Relaxed structures: I-42d CuAlSe2(110) on Pm-3m TlCl(110)

1 cell of CuAlSe2(110) on 2 of TlCl(110), with [1-1-1] along [1-11]; the film is strained by −2.5% and −3.7% in the plane and +2.6% along its normal. The learned potential PET-MAD placed the film on the substrate, for up to three pairs of terminations. DFT then relaxed up to 6 Å on each side of the interface, with the rest of the substrate held and the rest of the film rigid, and the same atoms of each slab alone.

The interface (12 Al, 14 Cl, 12 Cu, 24 Se and 14 Tl atoms), relaxed in r2SCAN+rVV10:
76
Lattice="3.7962 5.3686 0 -3.7962 5.3686 0 0 0 56" pbc="T T F"
Tl -0.011 5.367 6.906
Tl 3.785 5.367 6.906
Cl 1.888 2.689 6.975
Cl 1.888 8.058 6.975
Cl -1.9 5.369 9.534
Cl 1.896 5.369 9.534
Tl 0.003 2.684 9.589
Tl 0.003 8.053 9.589
Tl 0 0 12.34
Cl -1.898 2.684 12.34
Cl 1.898 2.684 12.34
Tl 0 5.369 12.34
Tl 0 2.684 15.024
Cl -1.898 5.369 15.024
Cl 1.898 5.369 15.024
Tl 0 8.053 15.024
Tl 0 0 17.709
Cl -1.898 2.684 17.709
Cl 1.898 2.684 17.709
Tl 0 5.369 17.709
Tl 0.027 2.7 20.344
Cl -1.931 5.322 20.395
Cl 1.946 5.418 20.373
Tl -0.09 8.066 20.454
Cl -1.887 8.062 23.027
Tl 0.102 5.319 23.125
Tl 0.076 0.199 23.29
Cl -1.816 2.617 24.358
Se 0.228 5.094 26.09
Al -1.568 3.646 26.345
Se -3.526 5.016 26.346
Cu 2.027 3.97 26.965
Se -1.608 2.294 28.318
Cu 0.407 6.056 28.255
Al 0.304 0.906 28.367
Se -1.507 7.567 28.437
Cu -1.585 3.529 30.378
Al 2.232 3.549 30.399
Se 0.325 4.947 30.389
Se -3.474 4.973 30.376
Cu 0.325 0.841 32.415
Se -1.568 2.27 32.423
Al 0.328 6.238 32.41
Se -1.574 7.635 32.399
Cu 2.223 3.528 34.434
Al -1.568 3.552 34.436
Se -3.471 4.949 34.448
Se 0.33 4.956 34.422
Se -1.574 2.266 36.445
Al 0.328 0.869 36.456
Cu 0.325 6.209 36.461
Se -1.568 7.639 36.469
Cu -1.573 3.528 38.479
Al 2.228 3.552 38.481
Se 0.326 4.949 38.493
Se -3.467 4.956 38.468
Cu 0.325 0.841 40.506
Se -1.568 2.27 40.514
Al 0.328 6.238 40.501
Se -1.574 7.635 40.49
Cu 2.223 3.528 42.525
Al -1.568 3.552 42.527
Se -3.471 4.949 42.539
Se 0.33 4.956 42.514
Al 0.357 0.869 44.534
Se -1.556 2.266 44.561
Cu 0.324 6.213 44.553
Se -1.565 7.664 44.551
Se -3.41 4.879 46.479
Al 2.177 3.604 46.575
Se 0.216 4.919 46.556
Cu -1.614 3.218 46.835
Cu 0.236 1.326 47.916
Al 0.492 6.791 47.974
Se -1.543 7.77 48.603
Se -1.51 2.322 49.039

The strained slab of I-42d CuAlSe2(110) alone (12 Al, 12 Cu and 24 Se atoms), relaxed in r2SCAN+rVV10:
48
Lattice="3.7962 5.3686 0 -3.7962 5.3686 0 0 0 38.4" pbc="T T F"
Se 0.401 5.019 7.599
Se -3.428 5.079 8.06
Cu 2.136 4.017 8.737
Al -1.379 4.118 8.698
Cu 0.3 5.915 9.808
Al 0.287 0.918 10.088
Se 2.121 7.605 10.104
Se -1.505 7.57 10.18
Cu -1.564 3.538 12.111
Al 2.263 3.56 12.134
Se -3.452 4.991 12.114
Se 0.35 4.965 12.096
Cu 0.336 0.85 14.147
Al 0.339 6.247 14.142
Se -1.563 7.644 14.131
Se -1.558 2.279 14.155
Cu 2.233 3.537 16.165
Al -1.557 3.561 16.167
Se -3.46 4.959 16.18
Se 0.34 4.965 16.154
Al 0.339 0.879 18.187
Se -1.563 2.275 18.176
Cu 0.336 6.218 18.192
Se -1.558 7.648 18.2
Cu -1.563 3.537 20.211
Al 2.239 3.561 20.213
Se -3.456 4.965 20.2
Se 0.336 4.959 20.225
Cu 0.336 0.85 22.238
Se -1.558 2.279 22.246
Al 0.339 6.247 22.233
Se -1.563 7.644 22.222
Se 0.34 4.965 24.245
Cu 2.233 3.537 24.256
Al -1.557 3.561 24.258
Se -3.46 4.959 24.271
Al 0.368 0.878 26.266
Se -1.545 2.275 26.293
Cu 0.334 6.222 26.285
Se -1.554 7.673 26.283
Se -3.4 4.888 28.211
Al 2.188 3.614 28.306
Se 0.226 4.929 28.288
Cu -1.604 3.228 28.567
Cu 0.246 1.335 29.648
Al 0.503 6.801 29.706
Se -1.533 7.78 30.335
Se -1.5 2.332 30.771
